Relaxed structures: Im-3m Nb(110) on Pnma LaYO3(100)

13 cells of Nb(110) on 2 of LaYO3(100), with [3-35] along [01-1]; the film is strained by +4.8% and −4.7% in the plane and −0.1% along its normal. The learned potential PET-MAD placed the film on the substrate, for up to three pairs of terminations. DFT then relaxed up to 6 Å on each side of the interface, with the rest of the substrate held and the rest of the film rigid, and the same atoms of each slab alone.

The interface (La24Nb65O72Y24), relaxed in r2SCAN+rVV10:
185
Lattice="5.8676 8.4871 0 -5.8676 8.4871 0 0 0 43.2" pbc="T T F"
O -0.749 4.106 7.569
O -0.75 8.622 7.567
O 5.118 8.622 7.567
O -0.749 12.593 7.569
O -3.586 10.607 8.034
O 2.282 10.607 8.034
La -0.051 6.365 8.218
La -0.051 14.852 8.218
Y -2.766 4.144 8.429
Y -2.766 8.585 8.428
Y 3.102 8.585 8.428
Y -2.766 12.631 8.429
La 0.062 2.122 8.521
La 0.062 10.609 8.521
O -2.293 6.364 8.639
O 3.574 6.364 8.639
O 1.266 4.877 9.591
O -4.602 7.856 9.588
O 1.265 7.856 9.588
O 1.266 13.364 9.591
O -1.858 3.692 10.3
O -1.86 9.032 10.3
O 4.008 9.032 10.3
O -1.858 12.179 10.3
O 0.772 2.121 10.978
O 0.772 10.608 10.978
La -3.069 6.365 11.064
La 2.799 6.365 11.064
Y 0.031 4.232 11.383
Y -5.838 8.497 11.382
Y 0.029 8.497 11.382
Y 0.031 12.719 11.383
O -0.72 6.366 11.683
La -2.847 10.608 11.743
La 3.021 10.608 11.743
O -0.72 14.853 11.683
O 1.808 4.83 12.586
O -4.06 7.901 12.586
O 1.808 7.901 12.586
O 1.808 13.317 12.586
O -1.126 3.657 13.267
O -1.126 9.074 13.267
O 4.741 9.074 13.267
O -1.126 12.144 13.267
La 0.093 6.365 14.143
O -3.697 10.609 14.082
O 2.17 10.609 14.082
La 0.093 14.852 14.143
Y -2.934 4.244 14.445
Y 2.934 4.244 14.445
Y -2.934 8.487 14.445
Y 2.934 8.487 14.445
La -0.093 2.122 14.748
La -0.093 10.609 14.748
O -2.17 6.365 14.809
O 3.697 6.365 14.809
O 1.126 4.83 15.624
O -4.741 7.901 15.624
O 1.126 7.901 15.624
O 1.126 13.317 15.624
O -1.808 3.657 16.305
O -1.808 9.074 16.305
O 4.06 9.074 16.305
O -1.808 12.144 16.305
O 0.764 2.122 17.119
O 0.764 10.609 17.119
La -3.027 6.365 17.181
La 2.841 6.365 17.181
Y 0 0 17.483
Y 0 4.244 17.483
Y 0 8.487 17.483
Y 0 12.731 17.483
O -0.764 6.365 17.846
La -2.841 10.609 17.785
La 3.027 10.609 17.785
O -0.764 14.852 17.846
O 1.808 4.83 18.661
O -4.06 7.901 18.661
O 1.808 7.901 18.661
O 1.808 13.317 18.661
O -1.126 3.657 19.342
O -1.126 9.074 19.342
O 4.741 9.074 19.342
O -1.126 12.144 19.342
O 2.23 10.62 20.187
O -3.663 10.63 20.258
La 0.122 14.893 20.258
La 0.027 6.388 20.368
Y -2.938 4.256 20.5
Y -2.942 8.509 20.482
Y 2.954 8.461 20.509
Y -2.905 12.76 20.467
O -2.278 6.389 20.737
La -0.05 10.543 20.799
La -0.132 2.115 20.86
O 3.72 6.373 20.927
O 1.039 8.133 21.533
O 1.242 4.74 21.796
O -4.711 7.939 21.807
O 1.193 13.427 21.825
O -1.772 9.062 22.321
O 4.212 9.087 22.285
O -1.809 3.742 22.369
O -1.777 12.332 22.445
O -0.598 6.418 23.076
O 0.679 10.67 23.092
O 0.532 2.133 23.204
La -2.915 6.464 23.163
La 2.816 6.145 23.274
Y 0.042 8.472 23.523
La -3.055 10.637 23.495
Y -0.071 4.337 23.57
La 2.937 10.524 23.631
Y 0.035 12.773 23.608
Y -0.011 16.94 23.699
O -0.883 14.821 24.075
O 2.176 8.216 24.197
O -3.808 8.15 24.658
O 1.866 4.168 24.927
O 2.057 13.52 24.976
Nb 2.191 8.101 26.205
Nb -1.249 14.706 26.251
Nb -1.968 4.747 26.435
Nb -4.183 6.723 26.397
Nb -3.194 9.274 26.432
Nb 0.43 2.879 26.454
Nb 1.322 5.546 26.536
Nb -2.348 12.04 26.453
Nb -0.922 7.345 26.602
Nb -0.148 10.031 26.579
Nb 0.87 12.559 26.599
Nb 3.181 10.636 26.744
Nb 5.34 8.726 26.798
Nb -1.158 2.545 28.848
Nb 1.986 3.194 28.761
Nb -0.26 5.138 28.805
Nb 2.889 5.802 28.785
Nb -2.549 7.096 28.791
Nb 0.599 7.734 28.802
Nb -4.78 9.031 28.829
Nb -1.66 9.708 28.812
Nb -0.763 12.3 28.826
Nb 2.418 12.974 28.806
Nb 0.177 14.885 28.825
Nb 3.775 8.382 28.868
Nb 1.5 10.351 28.86
Nb 0.391 2.849 31.142
Nb -1.866 4.808 31.142
Nb 1.294 5.46 31.142
Nb -4.122 6.766 31.142
Nb -0.963 7.419 31.142
Nb 2.196 8.072 31.142
Nb 5.356 8.725 31.142
Nb -3.22 9.377 31.142
Nb -0.06 10.03 31.142
Nb 3.099 10.683 31.142
Nb -2.317 11.989 31.142
Nb 0.842 12.642 31.142
Nb -1.414 14.6 31.142
Nb -1.191 2.524 33.479
Nb 1.969 3.177 33.479
Nb -0.288 5.136 33.479
Nb 2.872 5.789 33.479
Nb -2.545 7.094 33.479
Nb 0.615 7.747 33.479
Nb 3.774 8.4 33.479
Nb -4.802 9.053 33.479
Nb -1.642 9.706 33.479
Nb 1.517 10.359 33.479
Nb -0.739 12.317 33.479
Nb 2.42 12.97 33.479
Nb 0.163 14.929 33.479
Nb 0.386 2.849 35.704
Nb -1.871 4.807 35.704
Nb 1.289 5.46 35.704
Nb -4.128 6.766 35.704
Nb -0.968 7.418 35.704
Nb 2.191 8.071 35.704
Nb 5.351 8.724 35.704
Nb -3.225 9.377 35.704
Nb -0.065 10.03 35.704
Nb 3.094 10.683 35.704
Nb -2.322 11.989 35.704
Nb 0.837 12.641 35.704
Nb -1.42 14.6 35.704

The strained slab of Im-3m Nb(110) alone (Nb65), relaxed in r2SCAN+rVV10:
65
Lattice="5.8676 8.4871 0 -5.8676 8.4871 0 0 0 22.4" pbc="T T F"
Nb 0.441 2.726 6.64
Nb -1.816 4.684 6.64
Nb 1.344 5.337 6.64
Nb -4.072 6.643 6.64
Nb -0.913 7.296 6.64
Nb 2.247 7.949 6.64
Nb 5.406 8.601 6.64
Nb -3.17 9.254 6.64
Nb -0.01 9.907 6.64
Nb 3.149 10.56 6.64
Nb -2.267 11.866 6.64
Nb 0.893 12.518 6.64
Nb -1.364 14.477 6.64
Nb -1.135 2.401 8.864
Nb 2.024 3.054 8.864
Nb -0.233 5.013 8.864
Nb 2.927 5.665 8.864
Nb -2.489 6.971 8.864
Nb 0.67 7.624 8.864
Nb 3.829 8.277 8.864
Nb -4.746 8.93 8.864
Nb -1.587 9.583 8.864
Nb 1.573 10.235 8.864
Nb -0.684 12.194 8.864
Nb 2.475 12.847 8.864
Nb 0.219 14.805 8.864
Nb 0.447 2.726 11.198
Nb -1.81 4.684 11.198
Nb 1.349 5.337 11.198
Nb -4.067 6.643 11.198
Nb -0.907 7.296 11.198
Nb 2.252 7.949 11.198
Nb 5.412 8.601 11.198
Nb -3.164 9.254 11.198
Nb -0.005 9.907 11.198
Nb 3.155 10.56 11.198
Nb -2.261 11.866 11.198
Nb 0.898 12.519 11.198
Nb -1.359 14.477 11.198
Nb -1.135 2.401 13.535
Nb 2.025 3.054 13.535
Nb -0.232 5.013 13.535
Nb 2.927 5.665 13.535
Nb -2.489 6.971 13.535
Nb 0.67 7.624 13.535
Nb 3.83 8.277 13.535
Nb -4.746 8.93 13.535
Nb -1.586 9.583 13.535
Nb 1.573 10.236 13.535
Nb -0.684 12.194 13.535
Nb 2.476 12.847 13.535
Nb 0.219 14.806 13.535
Nb 0.442 2.725 15.76
Nb -1.815 4.684 15.76
Nb 1.344 5.337 15.76
Nb -4.072 6.643 15.76
Nb -0.912 7.295 15.76
Nb 2.247 7.948 15.76
Nb 5.407 8.601 15.76
Nb -3.169 9.254 15.76
Nb -0.01 9.907 15.76
Nb 3.15 10.56 15.76
Nb -2.267 11.865 15.76
Nb 0.893 12.518 15.76
Nb -1.364 14.477 15.76
